Relaxed structures: MnGeO3

One point defect at a time was put into MnGeO3: Mn vacancy; Ge-on-Mn antisite; Ge vacancy. The perfect cell has 30 atoms. Its lattice was held, and the atoms relaxed.

A neutral Mn vacancy in MnGeO3 (Cmcm), 30-atom cell, spin-polarized, not the ground state, relaxed in r2SCAN (VASP):
{"group": "Amm2", "cell": {"a": 7.023, "b": 8.564, "c": 9.649}, "sites": [["Ge", "4c", 0.2592, 0, 0.3265], ["Ge", "8f", 0.2506, 0.1634, 0.8353], ["Mn", "2a", 0, 0, 0.5906], ["Mn", "4d", 0, 0.1666, 0.0939], ["Mn", "4e", 0.5, 0.1916, 0.5687], ["O", "2a", 0, 0, 0.2518], ["O", "2b", 0.5, 0, 0.4191], ["O", "4c", 0.1837, 0, 0.9578], ["O", "4c", 0.3106, 0, 0.7071], ["O", "4d", 0, 0.1657, 0.7512], ["O", "4e", 0.5, 0.1692, 0.9141], ["O", "8f", 0.1937, 0.1665, 0.4619], ["O", "8f", 0.3046, 0.1737, 0.2092]]}

A neutral Mn vacancy in MnGeO3 (Cmcm), 30-atom cell, spin-polarized, not the ground state, relaxed in PBEsol (VASP):
{"group": "Amm2", "cell": {"a": 7.024, "b": 8.568, "c": 9.622}, "sites": [["Ge", "4c", 0.2594, 0, 0.3268], ["Ge", "8f", 0.2522, 0.1635, 0.8357], ["Mn", "2a", 0, 0, 0.5921], ["Mn", "4d", 0, 0.167, 0.0939], ["Mn", "4e", 0.5, 0.1897, 0.57], ["O", "2a", 0, 0, 0.2476], ["O", "2b", 0.5, 0, 0.4218], ["O", "4c", 0.1827, 0, 0.9588], ["O", "4c", 0.3103, 0, 0.7058], ["O", "4d", 0, 0.1654, 0.7477], ["O", "4e", 0.5, 0.1699, 0.9155], ["O", "8f", 0.1915, 0.1661, 0.4629], ["O", "8f", 0.3047, 0.1737, 0.2082]]}

A neutral Ge-on-Mn antisite in MnGeO3 (Cmcm), 30-atom cell, spin-polarized, not the ground state, relaxed in r2SCAN (VASP):
{"group": "Amm2", "cell": {"a": 7.023, "b": 8.564, "c": 9.649}, "sites": [["Ge", "2b", 0.5, 0, 0.0478], ["Ge", "4c", 0.254, 0, 0.3314], ["Ge", "8f", 0.2441, 0.1668, 0.8324], ["Mn", "2a", 0, 0, 0.5871], ["Mn", "4d", 0, 0.1687, 0.0964], ["Mn", "4e", 0.5, 0.1695, 0.5784], ["O", "2a", 0, 0, 0.2591], ["O", "2b", 0.5, 0, 0.4095], ["O", "4c", 0.1971, 0, 0.9621], ["O", "4c", 0.305, 0, 0.7069], ["O", "4d", 0, 0.1613, 0.7591], ["O", "4e", 0.5, 0.1644, 0.905], ["O", "8f", 0.1958, 0.1674, 0.4627], ["O", "8f", 0.2975, 0.1734, 0.2094]]}

A neutral Ge-on-Mn antisite in MnGeO3 (Cmcm), 30-atom cell, spin-polarized, not the ground state, relaxed in PBEsol (VASP):
{"group": "Amm2", "cell": {"a": 7.024, "b": 8.568, "c": 9.622}, "sites": [["Ge", "2b", 0.5, 0, 0.0537], ["Ge", "4c", 0.2532, 0, 0.3318], ["Ge", "8f", 0.2448, 0.1666, 0.8325], ["Mn", "2a", 0, 0, 0.5876], ["Mn", "4d", 0, 0.1688, 0.096], ["Mn", "4e", 0.5, 0.1688, 0.5776], ["O", "2a", 0, 0, 0.2567], ["O", "2b", 0.5, 0, 0.4111], ["O", "4c", 0.1966, 0, 0.9634], ["O", "4c", 0.3057, 0, 0.7055], ["O", "4d", 0, 0.1614, 0.7571], ["O", "4e", 0.5, 0.1659, 0.9067], ["O", "8f", 0.1953, 0.167, 0.4636], ["O", "8f", 0.298, 0.1731, 0.2076]]}

A neutral Ge vacancy in MnGeO3 (Cmcm), 30-atom cell, spin-polarized, not the ground state, relaxed in r2SCAN (VASP):
{"group": "C2/m", "cell": {"a": 9.649, "b": 8.564, "c": 7.023, "beta": 90.0}, "sites": [["Ge", "2c", 0, 0, 0.5], ["Ge", "4g", 0, 0.325, 0], ["Ge", "4h", 0, 0.3321, 0.5], ["Mn", "4i", 0.2401, 0, 0.255], ["Mn", "8j", 0.2313, 0.1607, 0.8005], ["O", "4i", 0.1068, 0, 0.7468], ["O", "4i", 0.1227, 0.5, 0.4413], ["O", "4i", 0.1281, 0.5, 0.0625], ["O", "8j", 0.0884, 0.3266, 0.7546], ["O", "8j", 0.121, 0.1645, 0.4365], ["O", "8j", 0.1425, 0.1941, 0.0762]]}

A neutral Ge vacancy in MnGeO3 (Cmcm), 30-atom cell, spin-polarized, not the ground state, relaxed in PBEsol (VASP):
{"group": "C2/m", "cell": {"a": 9.622, "b": 8.568, "c": 7.024, "beta": 90.0}, "sites": [["Ge", "2c", 0, 0, 0.5], ["Ge", "4g", 0, 0.3242, 0], ["Ge", "4h", 0, 0.3322, 0.5], ["Mn", "4i", 0.2394, 0, 0.2546], ["Mn", "8j", 0.2308, 0.1597, 0.8015], ["O", "4i", 0.1065, 0, 0.7499], ["O", "4i", 0.1237, 0.5, 0.4423], ["O", "4i", 0.1295, 0.5, 0.0633], ["O", "8j", 0.0906, 0.3263, 0.755], ["O", "8j", 0.1222, 0.1637, 0.437], ["O", "8j", 0.1433, 0.1937, 0.0779]]}
